Relaxed structures from a DFT study of S on Si's site in SiGe (F-43m)

They can include metastable forms and reference structures, such as a clean host or a free molecule. Learned potentials proposed many of the starting structures, and made any amorphous part.

A periodic cell (Ge108SSi107), relaxed in HSE06:
216
Lattice="-0.0001 0 -16.6403 16.6402 0 0.0001 0 -16.6402 0" pbc="T T T"
Ge 16.567 -16.568 -16.568
Ge 2.846 -2.847 -16.567
Si 6.937 -15.251 -15.252
Si 12.483 -15.255 -15.255
Si 4.162 -12.477 -15.252
Si 9.708 -12.48 -15.254
Si 15.255 -12.483 -15.255
Si 1.386 -9.707 -15.253
Si 6.934 -9.706 -15.254
Si 12.48 -9.708 -15.254
Si 4.158 -6.931 -15.255
Si 9.706 -6.934 -15.254
Si 15.251 -6.937 -15.252
Si 6.93 -4.158 -15.255
Si 12.476 -4.162 -15.252
Si 9.707 -1.387 -15.253
Si 1.398 -15.246 -15.246
Si 1.374 -4.168 -15.246
Si 4.168 -1.375 -15.246
Si 15.246 -1.398 -15.246
Ge 0.001 -13.865 -13.865
Ge 5.547 -13.866 -13.867
Ge 11.095 -13.868 -13.868
Ge 2.774 -11.092 -13.865
Ge 8.32 -11.093 -13.867
Ge 13.868 -11.095 -13.868
Ge 0 -8.322 -13.865
Ge 5.546 -8.319 -13.868
Ge 11.093 -8.32 -13.867
Ge 2.772 -5.549 -13.865
Ge 8.319 -5.546 -13.868
Ge 13.866 -5.547 -13.867
Ge -0.002 -2.775 -13.861
Ge 5.549 -2.772 -13.865
Ge 11.092 -2.774 -13.865
Ge 2.775 0.001 -13.861
Ge 8.322 0 -13.865
Ge 13.865 -0.002 -13.865
Si 4.162 -15.251 -12.477
Si 9.708 -15.253 -12.48
Si 15.255 -15.255 -12.483
Si 1.388 -12.476 -12.476
Si 6.934 -12.48 -12.48
Si 12.481 -12.481 -12.481
Si 4.16 -9.706 -12.48
Si 9.707 -9.707 -12.48
Si 15.253 -9.708 -12.48
Si 1.385 -6.938 -12.476
Si 6.932 -6.932 -12.481
Si 12.479 -6.934 -12.48
Si 4.158 -4.159 -12.483
Si 9.706 -4.16 -12.48
Si 15.251 -4.162 -12.477
Si 1.387 -1.387 -12.477
Si 6.938 -1.386 -12.476
Si 12.476 -1.388 -12.476
Ge 2.774 -13.865 -11.092
Ge 8.32 -13.867 -11.093
Ge 13.868 -13.868 -11.095
Ge 0 -11.092 -11.092
Ge 5.547 -11.093 -11.093
Ge 11.094 -11.094 -11.094
Ge 2.773 -8.322 -11.092
Ge 8.319 -8.32 -11.094
Ge 13.867 -8.32 -11.093
Ge 0 -5.549 -11.092
Ge 5.546 -5.546 -11.095
Ge 11.093 -5.547 -11.093
Ge 2.774 -2.774 -11.093
Ge 8.322 -2.773 -11.092
Ge 13.865 -2.774 -11.092
Ge -0.001 0.001 -11.093
Ge 5.548 0 -11.092
Ge 11.091 0 -11.092
Si 1.387 -15.253 -9.707
Si 6.934 -15.253 -9.706
Si 12.48 -15.253 -9.708
Si 4.16 -12.48 -9.706
Si 9.707 -12.48 -9.707
Si 15.253 -12.48 -9.708
Si 1.387 -9.707 -9.707
Si 6.933 -9.707 -9.707
Si 12.48 -9.707 -9.707
Si 4.16 -6.934 -9.708
Si 9.707 -6.934 -9.707
Si 15.253 -6.934 -9.706
Si 1.387 -4.161 -9.707
Si 6.934 -4.16 -9.708
Si 12.48 -4.16 -9.706
Si 4.161 -1.387 -9.707
Si 9.707 -1.387 -9.707
Si 15.253 -1.387 -9.707
Ge 0 -13.865 -8.322
Ge 5.546 -13.868 -8.319
Ge 11.093 -13.867 -8.32
Ge 2.773 -11.092 -8.322
Ge 8.319 -11.094 -8.32
Ge 13.867 -11.093 -8.32
Ge 0 -8.322 -8.322
Ge 5.547 -8.32 -8.32
Ge 11.094 -8.32 -8.32
Ge 2.774 -5.549 -8.322
Ge 8.32 -5.547 -8.32
Ge 13.868 -5.546 -8.319
Ge -0.001 -2.774 -8.321
Ge 5.548 -2.774 -8.322
Ge 11.092 -2.773 -8.322
Ge 2.774 0.001 -8.321
Ge 8.322 0 -8.322
Ge 13.865 0 -8.322
Si 4.158 -15.255 -6.931
Si 9.706 -15.253 -6.934
Si 15.251 -15.251 -6.937
Si 1.386 -12.476 -6.938
Si 6.932 -12.481 -6.932
Si 12.479 -12.479 -6.934
Si 4.16 -9.708 -6.934
Si 9.707 -9.707 -6.934
Si 15.253 -9.706 -6.934
Si 1.388 -6.938 -6.938
Si 6.934 -6.934 -6.934
Si 12.481 -6.932 -6.932
Si 4.162 -4.162 -6.937
Si 9.708 -4.16 -6.934
Si 15.255 -4.158 -6.93
Si 1.387 -1.387 -6.937
Si 6.938 -1.388 -6.938
Si 12.476 -1.386 -6.938
Ge 2.775 -2.775 -5.553
Ge -0.002 0.001 -5.553
Ge 2.771 -13.865 -5.549
Ge 8.319 -13.868 -5.546
Ge 13.866 -13.866 -5.547
Ge 0 -11.092 -5.549
Ge 5.546 -11.095 -5.546
Ge 11.093 -11.093 -5.547
Ge 2.774 -8.322 -5.549
Ge 8.32 -8.32 -5.547
Ge 13.868 -8.319 -5.546
Ge 0.001 -5.549 -5.549
Ge 5.547 -5.547 -5.547
Ge 11.095 -5.546 -5.546
Ge 8.322 -2.774 -5.549
Ge 13.865 -2.772 -5.549
Ge 5.549 -0.002 -5.549
Ge 11.092 0 -5.549
Si 6.93 -15.255 -4.159
Si 12.476 -15.251 -4.162
Si 1.374 -15.246 -4.168
Si 4.158 -12.483 -4.159
Si 9.706 -12.48 -4.16
Si 15.251 -12.477 -4.162
Si 1.387 -9.707 -4.161
Si 6.934 -9.708 -4.16
Si 12.48 -9.706 -4.16
Si 4.162 -6.937 -4.162
Si 9.708 -6.934 -4.16
Si 15.255 -6.931 -4.158
Si 1.398 -4.168 -4.168
Si 6.937 -4.162 -4.162
Si 12.483 -4.158 -4.159
Si 4.168 -1.398 -4.168
Si 9.707 -1.387 -4.161
Si 15.246 -1.375 -4.168
Ge 2.846 -16.567 -2.846
Ge -0.002 -13.861 -2.775
Ge 5.549 -13.865 -2.772
Ge 11.092 -13.865 -2.774
Ge 2.774 -11.093 -2.774
Ge 8.322 -11.092 -2.773
Ge 13.865 -11.092 -2.774
Ge -0.001 -8.321 -2.774
Ge 5.548 -8.322 -2.774
Ge 11.092 -8.322 -2.773
Ge 2.775 -5.553 -2.775
Ge 8.322 -5.549 -2.774
Ge 13.865 -5.549 -2.772
Ge 5.553 -2.775 -2.775
Ge 11.093 -2.774 -2.774
Ge 16.567 -2.846 -2.846
Ge 8.321 0.001 -2.774
Ge 13.861 0.001 -2.775
Si 9.707 -15.253 -1.387
Si 4.168 -15.246 -1.375
Si 15.246 -15.246 -1.399
Si 1.387 -12.477 -1.387
Si 6.938 -12.476 -1.386
Si 12.476 -12.476 -1.388
Si 4.161 -9.707 -1.387
Si 9.707 -9.707 -1.387
Si 15.253 -9.707 -1.387
Si 1.387 -6.937 -1.387
Si 6.938 -6.938 -1.388
Si 12.476 -6.938 -1.386
Si 4.168 -4.168 -1.399
Si 9.707 -4.161 -1.387
Si 15.246 -4.168 -1.375
S 1.387 -1.387 -1.386
Si 6.936 -1.387 -1.387
Si 12.477 -1.387 -1.387
Ge 2.775 -13.861 0.001
Ge 8.322 -13.865 0
Ge 13.865 -13.865 -0.002
Ge -0.001 -11.093 0.001
Ge 5.548 -11.092 0
Ge 11.092 -11.092 0
Ge 2.774 -8.321 0.001
Ge 8.322 -8.322 0
Ge 13.865 -8.322 0
Ge -0.002 -5.553 0.001
Ge 5.549 -5.549 -0.002
Ge 11.092 -5.549 0
Ge 8.321 -2.774 0.001
Ge 13.861 -2.775 0.001
Ge 5.553 0.001 0.001
Ge 11.093 0.001 0.001

A periodic cell (Ge108SSi107, charge +1, net moment 1 μB), relaxed in HSE06:
216
Lattice="-0.0001 0 -16.6403 16.6402 0 0.0001 0 -16.6402 0" pbc="T T T"
Ge 5.563 -16.638 -16.638
Ge 16.572 -16.572 -16.572
Ge 2.775 -13.851 -16.638
Ge 13.866 -13.866 -16.635
Ge 16.638 -5.563 -16.638
Ge 5.548 -5.548 -16.635
Ge 2.841 -2.841 -16.572
Ge 13.851 -2.775 -16.638
Si 12.479 -15.255 -15.254
Si 9.708 -12.479 -15.253
Si 15.254 -12.479 -15.254
Si 1.387 -9.707 -15.252
Si 6.935 -9.706 -15.253
Si 12.479 -9.708 -15.253
Si 4.159 -6.935 -15.254
Si 9.706 -6.935 -15.253
Si 6.935 -4.159 -15.254
Si 9.707 -1.387 -15.252
Si 1.412 -15.243 -15.242
Si 6.94 -15.248 -15.248
Si 4.166 -12.473 -15.248
Si 15.248 -6.94 -15.248
Si 1.361 -4.171 -15.242
Si 12.473 -4.166 -15.248
Si 4.171 -1.361 -15.242
Si 15.243 -1.412 -15.242
Ge 2.775 -16.638 -13.851
Ge 13.866 -16.635 -13.865
Ge 5.549 -13.865 -13.864
Ge 11.094 -13.866 -13.866
Ge 16.635 -13.866 -13.865
Ge 2.774 -11.091 -13.864
Ge 8.321 -11.093 -13.866
Ge 13.866 -11.094 -13.866
Ge 0 -8.323 -13.865
Ge 5.548 -8.32 -13.866
Ge 11.093 -8.321 -13.866
Ge 2.779 -5.548 -13.865
Ge 8.32 -5.548 -13.866
Ge 13.865 -5.549 -13.864
Ge 5.548 -2.779 -13.865
Ge 11.091 -2.774 -13.864
Ge 16.638 -2.775 -13.85
Ge 8.323 0 -13.864
Si 9.708 -15.253 -12.479
Si 15.254 -15.255 -12.478
Si 4.166 -15.248 -12.473
Si 1.389 -12.479 -12.479
Si 6.935 -12.478 -12.478
Si 12.48 -12.48 -12.48
Si 4.161 -9.706 -12.479
Si 9.707 -9.707 -12.479
Si 15.253 -9.708 -12.479
Si 1.384 -6.935 -12.479
Si 6.934 -6.934 -12.48
Si 12.478 -6.936 -12.478
Si 4.159 -4.159 -12.478
Si 9.706 -4.161 -12.479
Si 15.248 -4.166 -12.473
Si 1.387 -1.387 -12.471
Si 6.935 -1.384 -12.479
Si 12.479 -1.389 -12.479
Ge 2.774 -13.865 -11.091
Ge 8.321 -13.866 -11.093
Ge 13.866 -13.866 -11.093
Ge -0.001 -11.093 -11.093
Ge 5.548 -11.093 -11.093
Ge 11.093 -11.093 -11.093
Ge 2.774 -8.32 -11.093
Ge 8.32 -8.32 -11.093
Ge 13.866 -8.321 -11.092
Ge 0 -5.549 -11.091
Ge 5.548 -5.548 -11.093
Ge 11.093 -5.548 -11.092
Ge 2.775 -2.775 -11.09
Ge 8.32 -2.774 -11.093
Ge 13.865 -2.774 -11.091
Ge -0.001 0.001 -11.09
Ge 5.549 0 -11.091
Ge 11.093 0.001 -11.093
Si 1.387 -15.252 -9.707
Si 6.935 -15.253 -9.706
Si 12.479 -15.253 -9.708
Si 4.161 -12.479 -9.706
Si 9.707 -12.48 -9.707
Si 15.253 -12.479 -9.707
Si 1.387 -9.707 -9.707
Si 6.934 -9.707 -9.707
Si 12.479 -9.707 -9.707
Si 4.161 -6.935 -9.707
Si 9.707 -6.934 -9.707
Si 15.253 -6.935 -9.706
Si 1.387 -4.162 -9.707
Si 6.935 -4.161 -9.707
Si 12.479 -4.161 -9.706
Si 4.162 -1.387 -9.707
Si 9.707 -1.387 -9.707
Si 15.252 -1.387 -9.707
Ge 0 -13.865 -8.322
Ge 5.548 -13.866 -8.32
Ge 11.093 -13.866 -8.321
Ge 2.774 -11.093 -8.32
Ge 8.32 -11.093 -8.32
Ge 13.866 -11.093 -8.321
Ge -0.001 -8.32 -8.32
Ge 5.548 -8.321 -8.321
Ge 11.093 -8.32 -8.32
Ge 2.774 -5.549 -8.322
Ge 8.321 -5.548 -8.321
Ge 13.866 -5.548 -8.32
Ge -0.001 -2.775 -8.324
Ge 5.549 -2.774 -8.322
Ge 11.093 -2.774 -8.32
Ge 2.775 0.001 -8.324
Ge 8.32 0.001 -8.32
Ge 13.865 0 -8.322
Si 4.159 -15.255 -6.935
Si 9.706 -15.253 -6.935
Si 15.248 -15.248 -6.94
Si 1.384 -12.479 -6.935
Si 6.934 -12.48 -6.933
Si 12.478 -12.478 -6.935
Si 4.161 -9.708 -6.935
Si 9.707 -9.707 -6.934
Si 15.253 -9.706 -6.935
Si 1.389 -6.935 -6.935
Si 6.935 -6.936 -6.935
Si 12.48 -6.934 -6.933
Si 4.166 -4.166 -6.94
Si 9.708 -4.161 -6.935
Si 15.254 -4.159 -6.935
Si 1.387 -1.387 -6.942
Si 6.935 -1.389 -6.935
Si 12.479 -1.384 -6.935
Ge 16.638 -16.639 -5.563
Ge 2.775 -2.775 -5.563
Ge 5.548 -16.635 -5.548
Ge 2.778 -13.866 -5.548
Ge 8.32 -13.866 -5.547
Ge 13.865 -13.865 -5.549
Ge 0 -11.091 -5.549
Ge 5.548 -11.094 -5.547
Ge 11.093 -11.093 -5.547
Ge 2.774 -8.323 -5.549
Ge 8.321 -8.321 -5.547
Ge 13.866 -8.32 -5.547
Ge 5.549 -5.549 -5.549
Ge 11.094 -5.548 -5.547
Ge 16.635 -5.548 -5.548
Ge 8.323 -2.774 -5.549
Ge 13.866 -2.778 -5.548
Ge 11.091 0 -5.549
Si 6.935 -15.255 -4.159
Si 1.361 -15.243 -4.171
Si 12.473 -15.248 -4.166
Si 4.159 -12.479 -4.159
Si 9.706 -12.479 -4.161
Si 15.248 -12.473 -4.166
Si 1.387 -9.707 -4.162
Si 6.935 -9.708 -4.161
Si 12.479 -9.706 -4.161
Si 4.166 -6.94 -4.166
Si 9.708 -6.935 -4.161
Si 15.255 -6.935 -4.159
Si 1.412 -4.171 -4.171
Si 6.94 -4.166 -4.166
Si 12.479 -4.159 -4.159
Si 4.171 -1.412 -4.171
Si 9.707 -1.387 -4.162
Si 15.243 -1.361 -4.171
Ge 2.841 -16.572 -2.841
Ge 13.851 -16.639 -2.775
Ge 5.548 -13.866 -2.778
Ge 11.091 -13.865 -2.773
Ge 16.639 -13.851 -2.775
Ge 2.775 -11.09 -2.775
Ge 8.32 -11.093 -2.774
Ge 13.865 -11.091 -2.773
Ge -0.001 -8.324 -2.775
Ge 5.549 -8.323 -2.773
Ge 11.093 -8.32 -2.774
Ge 2.775 -5.563 -2.775
Ge 8.323 -5.549 -2.773
Ge 13.866 -5.548 -2.778
Ge 5.563 -2.775 -2.775
Ge 11.09 -2.775 -2.775
Ge 16.572 -2.841 -2.841
Ge 8.324 0.001 -2.775
Si 9.707 -15.252 -1.387
Si 4.171 -15.243 -1.361
Si 15.243 -15.243 -1.412
Si 1.387 -12.471 -1.387
Si 6.935 -12.479 -1.384
Si 12.479 -12.479 -1.389
Si 4.162 -9.707 -1.387
Si 9.707 -9.707 -1.387
Si 15.252 -9.707 -1.386
Si 1.387 -6.943 -1.387
Si 6.935 -6.935 -1.389
Si 12.479 -6.935 -1.384
Si 4.171 -4.171 -1.412
Si 9.707 -4.162 -1.386
Si 15.243 -4.171 -1.361
S 1.387 -1.387 -1.386
Si 6.943 -1.387 -1.386
Si 12.471 -1.387 -1.386
Ge 8.323 -13.865 0
Ge -0.001 -11.09 0.002
Ge 5.549 -11.091 0
Ge 11.093 -11.093 0.001
Ge 2.775 -8.324 0.002
Ge 8.32 -8.32 0.001
Ge 13.865 -8.323 0.001
Ge 11.091 -5.549 0
Ge 8.324 -2.775 0.002
Ge 11.09 0.001 0.002

A periodic cell (Ge108SSi107, charge +2), relaxed in HSE06:
216
Lattice="-0.0001 0 -16.6403 16.6402 0 0.0001 0 -16.6402 0" pbc="T T T"
Ge 2.801 -13.864 -16.638
Ge 8.314 -13.865 -16.638
Ge 13.806 -13.806 -16.58
Ge 0.002 -11.066 -16.638
Ge 11.094 -11.094 -16.628
Ge 13.864 -8.314 -16.638
Ge 0.002 -5.553 -16.638
Ge 2.772 -2.772 -16.628
Ge 13.864 -2.801 -16.638
Ge 0.06 -0.06 -16.58
Ge 5.553 -0.002 -16.638
Ge 11.066 -0.002 -16.638
Si 6.933 -15.253 -15.25
Si 9.701 -12.481 -15.254
Si 6.934 -9.705 -15.252
Si 12.48 -9.701 -15.254
Si 4.162 -6.932 -15.253
Si 9.704 -6.934 -15.252
Si 15.253 -6.933 -15.25
Si 1.386 -4.166 -15.254
Si 6.932 -4.162 -15.253
Si 4.166 -1.386 -15.254
Si 12.467 -15.294 -15.241
Si 1.399 -15.213 -15.241
Si 4.171 -12.471 -15.244
Si 15.294 -12.467 -15.241
Si 1.396 -9.696 -15.244
Si 12.47 -4.171 -15.244
Si 9.696 -1.396 -15.244
Si 15.213 -1.4 -15.241
Ge 5.55 -13.866 -13.864
Ge 11.094 -13.855 -13.868
Ge 2.777 -11.089 -13.863
Ge 8.319 -11.091 -13.864
Ge 13.854 -11.094 -13.868
Ge 0 -8.317 -13.864
Ge 5.548 -8.319 -13.866
Ge 11.091 -8.319 -13.864
Ge 13.866 -5.55 -13.864
Ge 2.776 -5.548 -13.864
Ge 8.318 -5.548 -13.866
Ge 0.012 -2.772 -13.868
Ge 5.548 -2.776 -13.864
Ge 11.089 -2.777 -13.863
Ge 2.772 -0.012 -13.868
Ge 8.317 0 -13.864
Ge 0.003 -13.864 -13.84
Ge 13.864 -0.003 -13.84
Si 9.709 -15.258 -12.483
Si 15.253 -15.254 -12.465
Si 4.158 -15.249 -12.483
Si 1.396 -12.471 -12.47
Si 6.934 -12.479 -12.478
Si 12.481 -12.481 -12.475
Si 4.163 -9.703 -12.477
Si 9.706 -9.706 -12.479
Si 15.258 -9.709 -12.483
Si 1.388 -6.932 -12.478
Si 6.933 -6.933 -12.479
Si 12.479 -6.934 -12.478
Si 4.161 -4.161 -12.479
Si 9.703 -4.163 -12.477
Si 15.249 -4.158 -12.483
Si 1.386 -1.386 -12.475
Si 6.932 -1.388 -12.478
Si 12.47 -1.396 -12.469
Ge 2.776 -13.866 -11.09
Ge 8.322 -13.865 -11.096
Ge 13.865 -13.865 -11.087
Ge 0 -11.091 -11.09
Ge 5.548 -11.092 -11.092
Ge 11.091 -11.091 -11.092
Ge 2.775 -8.319 -11.092
Ge 8.319 -8.319 -11.093
Ge 13.865 -8.322 -11.096
Ge 0.001 -5.545 -11.096
Ge 5.547 -5.547 -11.093
Ge 11.092 -5.548 -11.092
Ge 2.776 -2.776 -11.092
Ge 8.318 -2.775 -11.092
Ge 13.866 -2.776 -11.09
Ge 0.002 -0.002 -11.087
Ge 5.545 -0.001 -11.096
Ge 11.091 0 -11.09
Si 1.39 -15.253 -9.707
Si 6.933 -15.254 -9.707
Si 12.477 -15.254 -9.707
Si 4.162 -12.479 -9.706
Si 9.704 -12.479 -9.708
Si 15.254 -12.477 -9.707
Si 1.388 -9.705 -9.706
Si 6.933 -9.705 -9.707
Si 12.479 -9.705 -9.708
Si 4.161 -6.933 -9.707
Si 9.705 -6.933 -9.707
Si 15.254 -6.933 -9.707
Si 1.388 -4.162 -9.708
Si 6.933 -4.161 -9.707
Si 12.479 -4.162 -9.706
Si 4.162 -1.388 -9.708
Si 9.704 -1.388 -9.706
Si 15.253 -1.39 -9.707
Ge 0.002 -13.865 -8.327
Ge 5.545 -13.865 -8.318
Ge 11.091 -13.867 -8.324
Ge 2.776 -11.091 -8.322
Ge 8.319 -11.092 -8.322
Ge 13.867 -11.091 -8.324
Ge 0.001 -8.322 -8.318
Ge 5.548 -8.319 -8.321
Ge 11.092 -8.319 -8.322
Ge 2.775 -5.548 -8.322
Ge 8.319 -5.548 -8.321
Ge 13.865 -5.545 -8.318
Ge 0 -2.776 -8.324
Ge 5.548 -2.775 -8.322
Ge 11.091 -2.776 -8.322
Ge 2.776 0 -8.324
Ge 8.322 -0.001 -8.318
Ge 13.865 -0.002 -8.327
Si 4.158 -15.258 -6.931
Si 15.254 -15.254 -6.949
Si 9.709 -15.249 -6.931
Si 1.386 -12.481 -6.939
Si 6.932 -12.479 -6.936
Si 12.47 -12.47 -6.944
Si 4.161 -9.706 -6.935
Si 9.703 -9.703 -6.937
Si 15.249 -9.709 -6.931
Si 1.388 -6.934 -6.936
Si 6.933 -6.933 -6.935
Si 12.479 -6.933 -6.936
Si 4.163 -4.163 -6.937
Si 9.706 -4.161 -6.935
Si 15.258 -4.158 -6.931
Si 1.396 -1.396 -6.944
Si 6.934 -1.388 -6.936
Si 12.481 -1.386 -6.939
Ge 13.864 -13.864 -5.574
Ge 11.089 -11.089 -5.551
Ge 2.777 -2.777 -5.551
Ge 0.002 -0.002 -5.574
Ge 2.772 -13.854 -5.546
Ge 8.317 -13.867 -5.55
Ge 0.012 -11.094 -5.546
Ge 5.548 -11.091 -5.549
Ge 2.776 -8.319 -5.549
Ge 8.319 -8.319 -5.548
Ge 13.867 -8.317 -5.55
Ge 0 -5.55 -5.55
Ge 5.548 -5.548 -5.548
Ge 11.091 -5.548 -5.549
Ge 8.319 -2.776 -5.549
Ge 13.855 -2.772 -5.546
Ge 5.55 0 -5.55
Ge 11.094 -0.012 -5.546
Si 1.4 -15.295 -4.173
Si 6.933 -15.254 -4.163
Si 12.467 -15.213 -4.173
Si 4.166 -12.481 -4.16
Si 9.696 -12.47 -4.17
Si 15.212 -12.467 -4.173
Si 1.386 -9.701 -4.16
Si 6.933 -9.705 -4.161
Si 12.47 -9.696 -4.17
Si 4.162 -6.934 -4.161
Si 9.705 -6.933 -4.161
Si 15.254 -6.933 -4.163
Si 1.396 -4.171 -4.17
Si 6.934 -4.162 -4.161
Si 12.481 -4.166 -4.16
Si 4.171 -1.396 -4.17
Si 9.701 -1.386 -4.16
Si 15.295 -1.4 -4.173
Ge 5.553 -13.865 -2.776
Ge 11.066 -13.864 -2.776
Ge 0.061 -13.806 -2.835
Ge 2.772 -11.094 -2.786
Ge 8.317 -11.091 -2.774
Ge 13.864 -11.066 -2.776
Ge 0.002 -8.314 -2.776
Ge 5.545 -8.322 -2.775
Ge 11.091 -8.317 -2.774
Ge 2.776 -5.55 -2.774
Ge 13.865 -5.553 -2.776
Ge 8.322 -5.545 -2.775
Ge 0.003 -2.801 -2.776
Ge 5.55 -2.776 -2.774
Ge 11.094 -2.772 -2.786
Ge 13.806 -0.061 -2.834
Ge 2.801 -0.003 -2.776
Ge 8.314 -0.002 -2.776
Si 4.176 -15.254 -1.387
Si 9.691 -15.254 -1.387
S 15.254 -15.253 -1.387
Si 6.933 -12.477 -1.387
Si 12.467 -12.467 -1.428
Si 4.158 -9.709 -1.382
Si 9.709 -9.709 -1.391
Si 15.254 -9.691 -1.387
Si 1.39 -6.933 -1.387
Si 6.933 -6.933 -1.387
Si 12.477 -6.933 -1.387
Si 4.158 -4.158 -1.391
Si 9.709 -4.158 -1.382
Si 15.254 -4.176 -1.387
Si 1.4 -1.4 -1.428
Si 6.933 -1.39 -1.387
Si 1.4 -12.467 -1.346
Si 12.467 -1.4 -1.346
Ge 5.55 -11.091 0
Ge 2.776 -8.317 0
Ge 8.322 -8.322 0.001
Ge 11.091 -5.55 0
Ge 5.545 -5.545 0.001
Ge 8.317 -2.776 0
